Relaxed structures: Im-3m Fe(110) on Fm-3m BaF2(110)

9 cells of Fe(110) on 2 of BaF2(110), with [1-1-1] along [1-1-2]; the film is strained by +1.6% and +1.6% in the plane and −1.8% along its normal. The learned potential PET-MAD placed the film on the substrate, for up to three pairs of terminations. DFT then relaxed up to 6 Å on each side of the interface, with the rest of the substrate held and the rest of the film rigid, and the same atoms of each slab alone.

The strained slab of Im-3m Fe(110) alone (Fe54), relaxed in r2SCAN+rVV10:
54
Lattice="4.3524 6.1552 0 -4.3524 6.1552 0 0 0 23.04" pbc="T T F"
Fe -1.375 2.142 6.575
Fe 0.075 4.194 6.575
Fe -2.343 4.878 6.575
Fe 1.526 6.246 6.575
Fe -0.892 6.93 6.575
Fe -3.31 7.614 6.575
Fe 0.559 8.982 6.575
Fe -1.859 9.665 6.575
Fe -0.408 11.717 6.575
Fe 0.559 2.826 8.533
Fe -1.859 3.51 8.533
Fe 2.01 4.878 8.533
Fe -0.408 5.562 8.533
Fe -2.826 6.246 8.533
Fe 3.46 6.93 8.533
Fe 1.043 7.614 8.533
Fe -1.376 8.298 8.533
Fe 0.075 10.349 8.533
Fe -1.375 2.142 10.524
Fe 0.075 4.194 10.524
Fe -2.343 4.878 10.524
Fe 1.526 6.246 10.524
Fe -0.892 6.93 10.524
Fe -3.31 7.614 10.524
Fe 0.559 8.982 10.524
Fe -1.859 9.665 10.524
Fe -0.408 11.717 10.524
Fe 0.559 2.826 12.511
Fe -1.859 3.51 12.511
Fe 2.01 4.878 12.511
Fe -0.408 5.562 12.511
Fe -2.826 6.246 12.511
Fe 3.46 6.93 12.511
Fe 1.043 7.614 12.511
Fe -1.376 8.298 12.511
Fe 0.075 10.349 12.511
Fe -1.375 2.142 14.494
Fe 0.075 4.194 14.494
Fe -2.343 4.878 14.494
Fe 1.526 6.246 14.494
Fe -0.892 6.93 14.494
Fe -3.31 7.614 14.494
Fe 0.559 8.982 14.494
Fe -1.859 9.665 14.494
Fe -0.408 11.717 14.494
Fe 0.559 2.826 16.476
Fe -1.859 3.51 16.476
Fe 2.01 4.878 16.476
Fe -0.408 5.562 16.476
Fe -2.826 6.246 16.476
Fe 3.46 6.93 16.476
Fe 1.043 7.614 16.476
Fe -1.376 8.298 16.476
Fe 0.075 10.349 16.476
